Relaxed surfaces of K16B8O21 (P1)

Miller indices refer to the conventional cell with roughly a = 11.7 Å, b = 9.1 Å, c = 7.2 Å, alpha = 89.5°, beta = 108.7°, gamma = 90.0°. A slab's termination, or an adsorbate's site, needn't be the most stable one. Unless it was free, the lattice is the bulk crystal's, which may come from another functional.

A (001) slab (16 B, 32 K and 42 O atoms), relaxed in r2SCAN with the first 37 atoms held:
90
Lattice="9.09 0 0 -0.1921 11.6552 0 0 0 28.5864" pbc="T T F"
K 4.076 3.028 11.994
O 7.073 11.083 12.075
B 1.412 5.506 12.532
O 5.324 7.911 12.521
O 0.784 6.698 12.709
B 5.934 11.328 12.765
O 5.525 0.873 12.914
K 7.359 5.907 12.888
K 7.602 2.705 12.952
K 2.753 8.455 13.024
K 2.81 11.653 13.01
O 1.116 1.959 13.129
O 0.812 4.344 13.127
B 5.78 8.888 13.301
O 5.257 10.175 13.365
B 1.56 3.172 13.552
K 4.133 5.635 13.933
O 6.857 8.479 14.129
K 8.659 11.503 14.207
O 2.628 3.376 14.379
O 6.214 4.281 14.814
O 1.685 10.023 14.96
K 4.756 1.953 15.113
K 0.187 7.666 15.095
O 7.365 9.424 15.139
B 7.272 4.437 15.663
B 2.706 10.316 15.817
O 3.204 6.866 15.999
O 7.964 3.236 16.103
O 7.762 5.63 16.086
O 3.159 11.568 16.092
K 1.389 1.726 16.288
K 1.243 4.906 16.272
O 7.986 0.881 16.522
K 5.819 7.552 16.469
O 3.362 9.218 16.492
K 5.696 10.808 16.537
K 8.62 1.664 7.658
K 0.4 9.841 8.294
O 7.375 11.205 8.431
K 5.168 3.805 8.539
O 6.232 6.231 8.554
K 5.804 9.096 8.555
O 1.66 0.858 8.745
B 7.418 6.455 9.164
O 8.05 7.661 9.241
B 2.859 0.888 9.375
O 3.566 2.037 9.615
O 3.225 8.935 9.571
O 7.783 2.95 9.817
O 8.078 5.335 9.835
O 3.244 11.323 9.885
K 5.915 0.734 10.073
K 1.327 7.083 10.062
B 2.664 10.028 10.141
B 7.33 4.167 10.242
K 1.256 3.423 10.26
K 4.572 6.642 10.498
K 0.05 0.445 10.726
O 6.233 4.328 11.033
O 1.568 9.965 10.968
K 8.299 8.83 11.632
O 2.528 5.333 11.753
B 2.673 7.965 16.607
B 7.377 2.077 16.739
K 4.601 4.459 17.214
K 0.089 10.181 17.315
O 1.539 7.923 17.353
O 6.271 2.245 17.53
O 2.532 3.234 18.171
K 4.062 0.918 18.438
O 6.902 9.125 18.42
K 8.53 6.978 18.478
B 1.422 3.51 18.917
O 0.921 4.756 19.086
B 5.778 9.186 19.186
O 1.126 0.059 19.293
K 7.593 0.271 19.259
K 2.671 6.732 19.305
K 7.506 4.052 19.397
O 5.175 10.367 19.482
O 0.763 2.417 19.578
O 4.917 5.561 19.578
O 5.122 7.955 19.585
B 1.535 1.217 19.866
B 5.692 6.66 19.868
O 6.924 6.518 20.364
K 2.862 10.381 20.583
O 2.631 1.316 20.654
K 3.492 3.696 20.815

A (10-1) slab (16 B, 32 K and 42 O atoms), relaxed in r2SCAN with the first 37 atoms held:
90
Lattice="9.09 0 0 -0.2035 11.5557 0 0 0 28.5123" pbc="T T F"
O 3.204 10.074 12.144
B 2.688 11.33 12.084
B 1.56 5.643 12.165
K 5.819 10.905 12.153
O 1.116 4.399 12.488
O 6.214 7.266 12.596
O 2.628 6.272 12.739
O 1.809 0.209 12.792
O 5.525 3.377 12.913
O 7.762 9.094 12.904
O 7.265 1.709 13.02
B 7.272 7.868 13.216
B 6.126 2.297 13.457
K 3.002 2.703 13.48
K 1.243 8.596 13.461
K 4.756 5.498 14.14
K 8.52 11.307 14.141
O 7.964 7.115 14.25
K 4.514 8.631 14.263
O 5.449 1.673 14.597
K 8.852 3.244 14.559
K 1.389 5.963 15.243
O 5.313 10.877 15.155
K 2.945 0.054 15.27
B 5.972 0.567 15.26
B 7.348 6.471 15.382
O 7.986 5.391 15.907
O 6.192 7.003 15.892
O 1.878 2.433 16.007
O 2.536 8.337 15.967
O 0.772 9.973 15.986
O 3.351 4.347 16.089
O 7.049 0.688 16.175
O 7.557 2.035 16.489
B 1.401 8.884 16.502
B 2.898 3.153 16.556
K 7.348 9.416 16.575
K 4.564 6.909 7.873
K 8.412 0.703 8.059
O 5.503 11.387 8.291
O 7.862 3.394 8.929
O 5.455 9.008 8.87
B 5.94 10.282 8.883
K 3.051 10.366 8.895
B 7.134 4.411 9.056
K 1.387 4.117 9.164
O 6.395 5.409 9.267
O 1.694 0.935 9.507
O 2.71 6.328 9.505
O 1.231 8.235 9.651
O 7.125 10.36 9.769
O 3.263 2.722 9.979
B 1.644 7.015 10.015
B 2.759 1.485 10.149
K 5.679 1.81 10.058
K 7.649 7.823 10.17
O 7.635 0.141 10.328
K 0.37 10.268 10.893
K 4.225 4.776 11.017
O 3.482 0.659 11.119
O 0.872 6.312 11.066
K 4.145 8.006 11.064
K 0.121 1.936 11.366
K 7.643 5.058 12.197
K 5.824 3.824 16.65
K 4.107 6.557 17.321
K 0.404 0.459 17.564
K 0.128 3.795 17.733
O 3.52 2.677 17.776
O 0.923 8.368 17.752
K 3.819 9.801 17.819
O 1.217 6.068 18.345
O 3.069 0.434 18.541
K 7.799 6.958 18.473
B 1.664 7.329 18.492
K 5.899 0.804 18.635
B 2.734 1.734 18.595
O 6.07 9.688 18.873
O 1.724 2.293 19.323
O 2.712 7.735 19.261
O 5.568 5.371 19.577
B 6.294 4.351 19.735
K 2.863 4.64 19.659
B 7.21 9.857 19.672
O 7.869 11.091 19.656
O 7.037 3.343 19.813
K 0.994 9.734 20.117
O 7.674 8.786 20.401
K 5.163 7.983 20.558
K 8.842 1.618 20.765
